Relaxed point defects in Ba2AlNbO6 (P63mc)

Each is one defect in a periodic cell, named by the atoms that it adds and removes. Nearby atoms may have rearranged, and its site needn't be the most stable one. Unless it was free, the lattice is the bulk crystal's, which may come from another functional.

One interstitial Co atom (Al12Ba24CoNb12O72, charge +3, atomic moments summing to 3.8 μB), loosely relaxed in r2SCAN:
121
Lattice="8.5383 4.9296 0 0 9.8592 0 0 0 18.5616" pbc="T T T"
Nb 2.817 1.637 1.061
Nb 0.017 6.566 1.061
Nb 5.686 6.606 1.06
Ba 5.686 3.294 1.92
O 1.393 0.816 2.295
O 2.859 3.313 2.272
O 1.438 5.745 2.296
O 4.254 5.731 2.272
O 7.114 5.73 2.274
O 5.685 8.249 2.295
O 4.29 10.697 2.274
O 7.079 10.699 2.276
O 8.508 13.173 2.276
Ba 2.838 8.224 2.47
Ba 8.531 8.223 2.471
Al 2.839 4.937 3.237
Al 8.532 4.94 3.237
Al 5.684 9.864 3.236
O 4.19 4.157 4.53
O 7.175 4.157 4.543
O 5.682 11.432 4.544
Ba 2.773 1.611 4.591
Co 5.683 3.296 4.64
O 1.645 4.166 4.609
O 2.908 6.355 4.609
O 8.462 6.355 4.609
Ba 0.056 6.544 4.593
Ba 5.686 6.656 4.59
O 1.186 9.098 4.608
O 4.422 9.217 4.608
O 6.947 9.218 4.607
Nb 0.039 0.032 6.052
Nb 2.793 4.962 6.051
Nb 5.686 9.814 6.052
Ba 2.841 8.222 6.915
Ba 8.532 8.222 6.915
O 1.461 0.853 7.038
O 2.868 3.241 7.027
O 1.373 5.782 7.037
O 4.321 5.759 7.028
O 7.052 5.761 7.028
O 5.686 8.171 7.036
O 4.231 10.734 7.028
O 7.14 10.734 7.031
O 8.507 13.101 7.031
Ba 5.688 3.291 7.366
Al 2.855 1.656 8.247
Al 5.687 6.563 8.248
Al 8.521 11.515 8.248
O 1.433 2.462 9.242
O 1.405 7.391 9.242
O 4.279 7.392 9.242
O 7.097 7.392 9.242
O 2.842 9.881 9.243
O 8.535 9.881 9.242
O 4.235 2.452 9.338
O 5.689 4.971 9.338
O 7.142 12.311 9.34
Ba 0 0.008 9.376
Ba 2.838 4.937 9.374
Ba 5.687 9.859 9.374
Nb 2.843 8.221 10.413
Nb 8.535 8.221 10.413
Nb 5.69 3.291 10.559
O 1.44 4.124 11.57
O 4.244 4.126 11.62
O 7.133 4.125 11.623
O 2.843 6.555 11.57
O 8.535 6.555 11.569
O 1.399 9.055 11.568
O 4.286 9.054 11.57
O 7.092 9.055 11.568
O 5.69 11.483 11.622
Ba 2.832 1.642 11.838
Ba 0.01 6.571 11.838
Ba 5.689 6.591 11.838
Al 0.012 0.014 12.601
Al 2.829 4.943 12.601
Al 5.69 9.847 12.602
O 1.287 0.75 13.883
O 2.832 3.456 13.885
O 1.554 5.679 13.882
O 4.119 5.685 13.885
O 7.261 5.684 13.884
Ba 2.843 8.221 13.928
Ba 8.536 8.221 13.929
O 0.009 8.386 13.885
O 5.689 8.375 13.882
O 4.403 10.594 13.884
O 6.976 10.594 13.885
Ba 5.69 3.292 13.961
Nb 0.005 0.011 15.253
Nb 2.834 4.941 15.254
Nb 5.689 9.855 15.254
Ba 2.841 1.649 16.069
Ba 5.688 6.579 16.069
Ba 8.535 11.508 16.071
O 1.372 4.089 16.318
O 4.313 4.086 16.279
O 7.062 4.087 16.278
O 2.841 6.633 16.318
O 8.533 6.633 16.317
O 1.465 9.018 16.319
O 4.218 9.017 16.317
O 7.157 9.017 16.319
O 5.687 11.564 16.278
Al 5.688 3.293 17.327
Al 2.841 8.223 17.431
Al 8.533 8.222 17.431
O 1.386 2.478 18.544
O 4.26 2.469 18.461
O 0.004 4.905 18.546
O 5.687 4.94 18.46
O 1.449 7.408 18.546
O 4.242 7.424 18.543
O 7.132 7.424 18.544
O 2.832 9.835 18.545
O 7.113 12.329 18.461
Ba 2.838 4.938 18.552
Ba 8.536 4.937 18.553
Ba 5.687 9.863 18.553

One interstitial Co atom (Al12Ba24CoNb12O72, charge +1), loosely relaxed in r2SCAN:
121
Lattice="8.5383 4.9296 0 0 9.8592 0 0 0 18.5616" pbc="T T T"
Ba 0 0.018 0.023
Ba 2.845 4.948 0.023
Ba 5.692 9.877 0.046
Nb 2.838 1.667 1.092
Nb 0.007 6.597 1.092
Nb 5.692 6.599 1.085
O 1.399 0.841 2.286
O 2.831 3.344 2.272
O 1.446 5.771 2.284
O 4.245 5.783 2.277
O 7.138 5.782 2.274
O 0.013 8.273 2.272
O 5.691 8.274 2.309
O 4.286 10.7 2.299
O 7.097 10.701 2.301
Ba 5.691 3.321 2.453
Ba 2.845 8.252 2.496
Ba 8.537 8.253 2.494
Al 2.846 4.971 3.263
Al 8.535 4.972 3.263
Al 5.691 9.907 3.293
O 4.082 4.242 4.535
O 7.299 4.244 4.534
O 0.025 1.535 4.598
Ba 2.853 1.695 4.599
O 1.524 4.229 4.598
O 2.819 6.465 4.6
Ba 5.691 6.649 4.596
O 1.319 9.16 4.597
O 4.4 9.16 4.644
O 6.982 9.16 4.643
O 5.691 11.382 4.609
Ba 8.529 11.555 4.601
Nb 0.071 0.044 5.946
Nb 2.774 4.974 5.945
Nb 5.693 9.891 5.98
Ba 5.694 3.597 6.444
Ba 2.867 8.223 6.849
Ba 8.514 8.223 6.85
O 1.505 0.877 7.034
O 2.823 3.284 7.013
O 1.343 5.805 7.037
O 4.294 5.82 6.998
O 7.093 5.821 7
O 0.025 8.215 7.012
O 5.693 8.2 7.066
O 4.223 10.788 7.088
O 7.164 10.787 7.087
Co 5.693 11.541 8.093
Al 2.819 1.643 8.178
Al 5.693 6.529 8.162
Al 0.028 6.568 8.182
O 5.692 4.891 9.23
O 4.275 12.244 9.199
O 7.11 12.245 9.198
O 1.486 2.415 9.273
O 0.008 4.887 9.27
Ba 2.864 4.904 9.295
O 1.361 7.342 9.276
O 4.258 7.298 9.275
O 7.126 7.298 9.278
O 2.839 9.815 9.272
Ba 8.524 14.764 9.294
Ba 5.692 9.492 9.516
Nb 0.054 3.234 10.413
Nb 2.794 8.161 10.412
Nb 5.693 13.128 10.412
O 0.023 1.564 11.577
O 1.464 4.067 11.585
O 4.251 4.067 11.552
O 2.827 6.493 11.578
O 1.385 8.997 11.585
O 4.258 8.975 11.637
O 7.128 8.976 11.634
O 5.695 11.424 11.559
O 7.137 13.924 11.553
Ba 5.693 6.53 11.842
Ba 2.862 11.447 11.826
Ba 8.528 11.445 11.826
Al 2.845 4.892 12.587
Al 0.006 9.821 12.586
Al 5.694 9.823 12.624
Ba 0.004 3.259 13.935
O 2.855 3.421 13.89
O 1.558 5.642 13.889
O 4.133 5.638 13.871
O 7.257 5.637 13.87
Ba 2.848 8.187 13.936
O 5.695 8.348 13.922
O 1.292 10.571 13.891
O 4.415 10.579 13.896
O 6.975 10.579 13.897
Ba 5.693 13.113 13.933
O 8.533 13.28 13.89
Nb 2.845 4.917 15.258
Nb 0.004 9.845 15.259
Nb 5.693 9.843 15.283
Ba 0.003 6.566 16.103
Ba 5.693 6.563 16.103
Ba 2.847 11.494 16.103
O 1.38 4.077 16.316
O 4.318 4.077 16.315
O 2.853 6.618 16.307
O 8.532 6.618 16.306
O 1.469 9.007 16.317
O 4.22 9.012 16.327
O 7.167 9.012 16.327
O 5.693 11.549 16.321
O 7.068 13.937 16.314
Al 0 3.295 17.458
Al 5.692 3.29 17.452
Al 2.847 8.224 17.458
O 1.401 2.486 18.525
O 4.289 2.491 18.537
O 0.001 4.928 18.537
O 5.692 4.928 18.535
O 1.444 7.416 18.526
O 4.251 7.427 18.531
O 7.133 7.428 18.53
O 2.844 9.857 18.537
O 7.095 12.35 18.537

One interstitial Co atom (Al12Ba24CoNb12O72, charge -1), loosely relaxed in r2SCAN:
121
Lattice="8.5383 4.9296 0 0 9.8592 0 0 0 18.5616" pbc="T T T"
Ba 0.007 0.009 0.016
Ba 2.848 4.94 0.023
Ba 5.696 9.872 0.042
Nb 2.848 1.659 1.091
Nb 0.003 6.588 1.1
Nb 5.694 6.594 1.091
O 1.4 0.831 2.28
O 2.836 3.338 2.265
O 1.442 5.762 2.28
O 4.244 5.777 2.279
O 7.138 5.77 2.263
O 0.016 8.266 2.273
O 5.708 8.268 2.291
O 4.29 10.699 2.289
O 7.091 10.7 2.304
Ba 5.685 3.312 2.475
Ba 2.851 8.246 2.519
Ba 8.527 8.252 2.517
Al 2.841 4.966 3.276
Al 8.529 4.966 3.268
Al 5.689 9.886 3.355
O 4.079 4.241 4.542
O 7.28 4.231 4.52
O 0.002 1.527 4.573
Ba 2.83 1.684 4.602
O 1.524 4.217 4.575
O 2.799 6.451 4.591
Ba 5.669 6.687 4.619
O 1.302 9.163 4.602
O 4.4 9.154 4.59
O 5.666 11.403 4.62
Ba 8.501 11.535 4.628
O 6.983 9.2 4.66
Nb 0.029 0.042 5.95
Nb 2.762 4.95 5.957
Nb 5.624 9.972 6.066
Ba 5.7 3.573 6.479
Ba 2.843 8.21 6.825
Ba 8.462 8.25 6.829
O 2.77 3.272 7.007
O 1.308 5.781 7.003
O 4.26 5.814 6.997
O 7.051 5.839 6.965
O 0.012 8.225 7.011
O 3.947 10.684 6.96
O 1.375 0.909 7.057
O 5.664 8.203 7.069
O 7.115 10.85 7.213
Co 5.346 11.472 7.994
Al 2.717 1.609 8.17
Al 5.694 6.525 8.159
Al 0.034 6.564 8.232
O 5.717 4.833 9.151
O 1.536 7.295 9.192
O 4.132 12.226 9.204
O 1.453 2.393 9.283
O 0.051 4.851 9.279
Ba 2.901 4.865 9.317
O 4.335 7.274 9.298
O 7.141 7.276 9.271
O 2.829 9.799 9.26
Ba 8.526 14.741 9.323
Ba 5.76 9.517 9.488
O 7.531 12.322 9.49
Nb 5.759 12.969 10.203
Nb 0.062 3.214 10.425
Nb 2.838 8.141 10.389
O 4.234 4.039 11.539
O 5.705 11.367 11.52
O 0.051 1.55 11.594
O 1.46 4.048 11.606
O 2.842 6.479 11.584
O 7.141 8.944 11.644
O 1.42 8.968 11.576
O 4.297 8.956 11.623
O 7.148 13.945 11.588
Ba 5.708 6.431 11.773
Ba 0.011 6.518 11.809
Ba 2.899 11.445 11.782
Al 2.892 4.851 12.548
Al 0.004 9.783 12.552
Al 5.709 9.788 12.595
Ba 5.705 13.106 13.817
Ba 0.016 3.243 13.919
O 2.861 3.395 13.903
O 1.575 5.629 13.902
O 4.152 5.627 13.878
O 7.27 5.645 13.899
Ba 2.865 8.171 13.903
O 0.014 8.331 13.901
O 5.705 8.328 13.921
O 1.312 10.55 13.885
O 4.423 10.562 13.886
O 6.988 10.563 13.889
Nb 2.857 4.905 15.238
Nb 0.015 9.838 15.239
Nb 5.705 9.838 15.264
Ba 0.012 6.558 16.102
Ba 5.706 6.551 16.094
Ba 2.862 11.485 16.097
O 0.015 1.68 16.311
O 1.39 4.07 16.325
O 4.332 4.069 16.315
O 2.865 6.608 16.309
O 1.485 8.996 16.32
O 4.232 9.003 16.323
O 7.178 9.003 16.322
O 5.705 11.54 16.312
O 7.083 13.927 16.316
Al 2.853 8.215 17.45
Al 5.7 13.144 17.435
Al 0.007 3.285 17.453
O 1.402 2.481 18.53
O 4.293 2.484 18.527
O 5.693 4.919 18.534
O 1.446 7.407 18.526
O 4.252 7.42 18.532
O 7.136 7.415 18.524
O 2.849 9.846 18.538
O 8.537 9.846 18.542
O 7.095 12.344 18.537

One interstitial Co atom (Al12Ba24CoNb12O72, atomic moments summing to 1 μB), loosely relaxed in r2SCAN:
121
Lattice="8.5383 4.9296 0 0 9.8592 0 0 0 18.5616" pbc="T T T"
Ba 0.002 0.007 0.024
Ba 2.845 4.937 0.026
Ba 5.692 9.867 0.049
Nb 2.843 1.654 1.098
Nb 0.002 6.584 1.099
Nb 5.692 6.591 1.089
O 1.4 0.828 2.285
O 2.831 3.332 2.271
O 1.445 5.758 2.284
O 4.246 5.771 2.274
O 7.138 5.77 2.27
O 0.013 8.262 2.271
O 5.692 8.259 2.292
O 4.288 10.693 2.295
O 7.095 10.693 2.297
Ba 5.69 3.308 2.467
Ba 2.85 8.244 2.511
Ba 8.532 8.244 2.511
Al 2.849 4.96 3.269
Al 8.532 4.961 3.268
Al 5.691 9.882 3.336
O 4.088 4.231 4.53
O 7.294 4.232 4.528
O 0.022 1.52 4.593
Ba 2.857 1.674 4.611
O 1.53 4.22 4.599
O 2.822 6.449 4.594
Ba 5.69 6.667 4.61
O 1.314 9.148 4.599
O 4.407 9.158 4.623
O 6.974 9.16 4.624
O 5.691 11.389 4.609
Ba 8.524 11.533 4.612
Nb 2.787 4.957 5.949
Nb 0.061 9.888 5.949
Nb 5.689 9.945 6.038
Ba 5.693 3.577 6.444
Ba 2.876 8.224 6.82
Ba 8.502 8.225 6.822
O 1.455 0.875 7.049
O 2.817 3.272 7.017
O 1.39 5.801 7.05
O 4.299 5.813 6.996
O 7.087 5.814 6.997
O 0.027 8.203 7.016
O 4.097 10.723 7.036
O 7.282 10.724 7.041
O 5.691 8.19 7.067
Co 5.678 11.492 8.003
Al 2.802 1.625 8.18
Al 5.692 6.526 8.155
Al 0.04 6.554 8.183
O 5.694 4.872 9.208
O 4.201 12.246 9.247
O 7.187 12.247 9.25
O 1.456 2.4 9.267
O 0.023 4.875 9.278
Ba 2.875 4.883 9.299
O 1.392 7.327 9.269
O 4.267 7.288 9.277
O 7.12 7.287 9.281
O 2.826 9.805 9.276
Ba 8.514 14.743 9.298
Ba 5.695 9.503 9.492
Nb 0.048 3.221 10.406
Nb 2.802 8.15 10.404
Nb 5.694 13.078 10.353
O 0.023 1.55 11.575
O 1.467 4.052 11.583
O 4.261 4.061 11.555
O 2.829 6.48 11.576
O 1.384 8.981 11.58
O 4.266 8.964 11.63
O 7.124 8.965 11.629
O 5.695 11.401 11.553
O 7.127 13.92 11.555
Ba 5.694 6.503 11.812
Ba 2.866 11.438 11.804
Ba 8.524 11.438 11.805
Al 2.857 4.873 12.571
Al 5.695 9.808 12.614
Al 8.533 14.731 12.571
Ba 0.006 3.247 13.918
O 2.858 3.407 13.888
O 1.56 5.63 13.885
O 4.136 5.633 13.872
O 7.254 5.631 13.871
Ba 2.846 8.179 13.917
O 5.695 8.334 13.917
O 1.292 10.559 13.885
O 4.411 10.566 13.892
O 6.978 10.567 13.893
Ba 5.696 13.101 13.903
O 8.532 13.266 13.887
Nb 2.846 4.906 15.249
Nb 0.003 9.835 15.248
Nb 5.694 9.835 15.275
Ba 0 6.557 16.107
Ba 5.696 6.55 16.107
Ba 2.851 11.484 16.107
O 1.379 4.067 16.312
O 4.318 4.067 16.31
O 2.851 6.609 16.3
O 8.537 6.608 16.3
O 1.47 8.996 16.312
O 4.219 8.999 16.32
O 7.168 9.001 16.32
O 5.693 11.539 16.314
O 7.068 13.926 16.309
Al 5.693 13.141 17.448
Al 0.001 3.283 17.456
Al 2.846 8.213 17.457
O 1.403 2.475 18.522
O 4.29 2.481 18.532
O 0.001 4.915 18.535
O 5.692 4.914 18.531
O 1.443 7.405 18.522
O 4.25 7.413 18.523
O 7.134 7.414 18.523
O 2.845 9.845 18.535
O 7.095 12.34 18.532

One interstitial Co atom (Al12Ba24CoNb12O72, charge +2, atomic moments summing to 2.9 μB), relaxed in r2SCAN:
121
Lattice="8.5383 4.9296 0 0 9.8592 0 0 0 18.5616" pbc="T T T"
Ba 2.842 4.931 0.006
Ba 0.002 9.859 0.003
Ba 5.693 9.858 0.002
Nb 0.025 6.557 1.079
Nb 5.694 6.606 1.07
Nb 2.818 11.483 1.072
Ba 5.681 3.293 1.952
O 2.861 3.3 2.269
O 1.45 5.734 2.296
O 4.263 5.731 2.268
O 7.13 5.74 2.261
O 5.692 8.247 2.294
O 1.395 10.664 2.294
O 4.286 10.671 2.261
O 7.089 10.687 2.276
O 8.518 13.163 2.276
Ba 0.001 3.29 2.492
Ba 2.842 8.212 2.492
Al 2.873 4.913 3.265
Al 8.526 4.93 3.257
Al 5.685 9.866 3.256
O 7.212 4.233 4.543
O 5.636 11.353 4.54
Ba 2.795 1.618 4.603
O 1.619 4.166 4.614
O 4.159 4.175 4.56
O 2.891 6.374 4.614
O 8.503 6.384 4.616
Ba 0.058 6.539 4.606
Ba 5.688 6.627 4.602
O 1.216 9.096 4.611
O 4.414 9.161 4.615
O 6.961 9.185 4.611
Co 5.748 13.109 4.625
Nb 0.032 0.028 6.033
Nb 2.829 4.94 6.027
Nb 5.684 9.814 6.032
Ba 0.004 3.294 6.882
Ba 2.84 8.209 6.882
O 1.467 0.846 7.043
O 2.866 3.231 7.043
O 1.381 5.775 7.036
O 4.326 5.761 7.045
O 7.063 5.765 7.043
O 5.692 8.164 7.043
O 4.231 10.718 7.042
O 7.144 10.725 7.03
O 8.513 13.097 7.03
Ba 5.686 3.29 7.325
Al 5.693 6.565 8.232
Al 2.852 11.505 8.231
Al 8.534 11.504 8.223
O 0.001 4.947 9.248
O 1.408 7.385 9.247
O 1.437 2.453 9.252
O 5.693 4.967 9.338
O 4.286 7.389 9.253
O 7.098 7.388 9.253
O 2.843 9.877 9.253
O 4.238 12.304 9.337
O 7.146 12.306 9.334
Ba 2.84 4.933 9.36
Ba 0.003 9.86 9.361
Ba 5.693 9.855 9.361
Nb 0 3.285 10.404
Nb 2.847 8.216 10.405
Nb 5.694 13.144 10.538
O 0 1.618 11.574
O 1.444 4.119 11.574
O 4.248 4.12 11.618
O 2.847 6.548 11.573
O 1.402 9.048 11.572
O 4.29 9.049 11.575
O 7.095 9.05 11.572
O 5.694 11.477 11.62
O 7.137 13.977 11.621
Ba 0.012 6.566 11.831
Ba 5.693 6.584 11.832
Ba 2.837 11.495 11.832
Al 2.834 4.936 12.598
Al 5.694 9.843 12.599
Al 0.015 9.866 12.598
Ba 0.002 3.285 13.926
O 2.838 3.449 13.889
O 1.558 5.672 13.886
O 4.124 5.677 13.889
O 7.264 5.676 13.887
Ba 2.848 8.214 13.926
O 0.011 8.378 13.888
O 5.694 8.369 13.886
O 1.291 10.602 13.886
O 4.408 10.59 13.888
O 6.981 10.59 13.888
Ba 5.694 13.144 13.956
Nb 2.839 4.933 15.257
Nb 0.009 9.862 15.255
Nb 5.694 9.85 15.256
Ba 2.845 1.642 16.086
Ba 0.002 6.571 16.09
Ba 5.693 6.574 16.085
O -0.001 1.695 16.318
O 1.377 4.082 16.32
O 4.318 4.079 16.284
O 7.067 4.079 16.283
O 2.846 6.625 16.32
O 1.469 9.008 16.318
O 4.224 9.012 16.317
O 7.163 9.012 16.318
O 5.692 11.559 16.284
Al 5.692 3.286 17.347
Al 0 3.286 17.443
Al 2.846 8.216 17.443
O 1.389 2.47 18.541
O 4.265 2.462 18.466
O 0.009 4.9 18.544
O 5.693 4.934 18.466
O 1.453 7.4 18.545
O 4.248 7.42 18.54
O 7.135 7.422 18.535
O 2.832 9.828 18.536
O 7.117 12.323 18.471
